Relaxed structures: Pm-3m KZnF3(110) on Fd-3m Ge(110)

1 cell of KZnF3(110) on 1 of Ge(110), with [001] along [1-10]; the film is strained by −0.8% and −0.8% in the plane and +0.9% along its normal. The learned potential PET-MAD placed the film on the substrate, for up to three pairs of terminations. DFT then relaxed up to 6 Å on each side of the interface, with the rest of the substrate held and the rest of the film rigid, and the same atoms of each slab alone.

The interface (21 F, 22 Ge, 2 H, 7 K and 7 Zn atoms), relaxed in r2SCAN+rVV10:
59
Lattice="4.0008 0 0 0 5.658 0 0 0 56" pbc="T T F"
H 0.011 1.942 6.772
H 2.002 5.136 6.768
Ge 0.004 2.852 8.014
Ge 2.004 4.229 8.014
Ge 2.004 0.001 9.985
Ge 0.004 1.418 9.985
Ge 0.002 2.829 11.988
Ge 2.003 4.246 11.987
Ge 2 0 13.988
Ge 0 1.415 13.988
Ge 0 2.829 15.989
Ge 2 4.244 15.989
Ge 2 0 17.989
Ge 0 1.415 17.989
Ge 0 2.829 19.989
Ge 2 4.244 19.989
Ge 2 0 21.99
Ge 0 1.415 21.99
Ge 2.001 4.228 23.945
Ge 0 2.808 24.049
Ge 2.001 0.017 25.892
Ge 0.001 1.43 26.126
Ge 2.003 4.132 27.747
Ge 0.001 2.772 28.262
F 2.013 5.537 28.937
Zn 3.99 1.935 30.611
F 1.991 1.917 31.015
K 1.987 4.666 31.171
F 3.99 0.477 32.115
F 3.99 3.339 32.24
K 1.99 1.951 33.662
Zn 3.99 4.792 33.668
F 1.989 4.81 33.752
F 3.99 0.55 35.092
F 3.99 3.38 35.092
F 1.989 1.965 36.531
Zn 3.99 1.965 36.531
K 1.989 4.794 36.531
F 3.99 0.55 37.97
F 3.99 3.38 37.97
K 1.989 1.965 39.409
F 1.989 4.794 39.409
Zn 3.99 4.794 39.409
F 3.99 0.55 40.848
F 3.99 3.38 40.848
F 1.989 1.965 42.287
Zn 3.99 1.965 42.287
K 1.989 4.794 42.287
F 3.99 0.55 43.726
F 3.99 3.38 43.726
K 1.99 2.001 45.139
F 1.989 4.769 45.164
Zn 3.989 4.795 45.171
F 3.99 0.688 46.434
F 3.988 3.51 46.757
Zn 3.99 1.94 47.988
F 1.989 2.256 48.06
K 1.986 4.969 48.105
F 3.987 0.519 49.205

The slab of Fd-3m Ge(110) alone (22 Ge and 2 H atoms), relaxed in r2SCAN+rVV10:
24
Lattice="4.0008 0 0 0 5.658 0 0 0 35.84" pbc="T T F"
H 0.011 1.942 7.131
H 2.002 5.136 7.128
Ge 0.004 2.852 8.373
Ge 2.004 4.229 8.373
Ge 2.004 0.001 10.345
Ge 0.004 1.418 10.344
Ge 0.002 2.829 12.347
Ge 2.003 4.246 12.347
Ge 2 0 14.348
Ge 0 1.415 14.348
Ge 0 2.829 16.348
Ge 2 4.244 16.348
Ge 2 0 18.348
Ge 0 1.415 18.348
Ge 0 2.829 20.349
Ge 2 4.244 20.349
Ge 2 0 22.349
Ge 0 1.415 22.349
Ge 3.998 2.838 24.347
Ge 1.998 4.261 24.373
Ge 3.996 1.406 26.371
Ge 1.996 5.627 26.421
Ge 3.997 3.271 27.918
Ge 1.996 4.499 28.692

The strained slab of Pm-3m KZnF3(110) alone (21 F, 7 K and 7 Zn atoms), relaxed in r2SCAN+rVV10:
35
Lattice="4.0008 0 0 0 5.658 0 0 0 33.6" pbc="T T F"
F 3.992 0.591 7.017
K 1.992 5.035 8.088
Zn 3.992 2.013 8.23
F 1.992 2.321 8.155
F 3.993 3.597 9.441
F 3.994 0.769 9.787
F 1.992 4.84 11.042
Zn 3.993 4.869 11.036
K 1.994 2.073 11.073
F 3.994 0.624 12.483
F 3.994 3.453 12.483
F 1.993 2.039 13.922
Zn 3.994 2.039 13.922
K 1.993 4.868 13.922
F 3.994 0.624 15.361
F 3.994 3.453 15.361
K 1.993 2.039 16.799
F 1.993 4.868 16.799
Zn 3.994 4.868 16.799
F 3.994 0.624 18.238
F 3.994 3.453 18.238
F 1.993 2.039 19.677
Zn 3.994 2.039 19.677
K 1.993 4.868 19.677
F 3.994 0.624 21.116
F 3.994 3.453 21.116
K 1.994 2.075 22.529
F 1.993 4.843 22.555
Zn 3.993 4.869 22.561
F 3.994 0.762 23.824
F 3.992 3.584 24.147
Zn 3.994 2.014 25.378
F 1.993 2.33 25.451
K 1.99 5.043 25.496
F 3.991 0.593 26.596
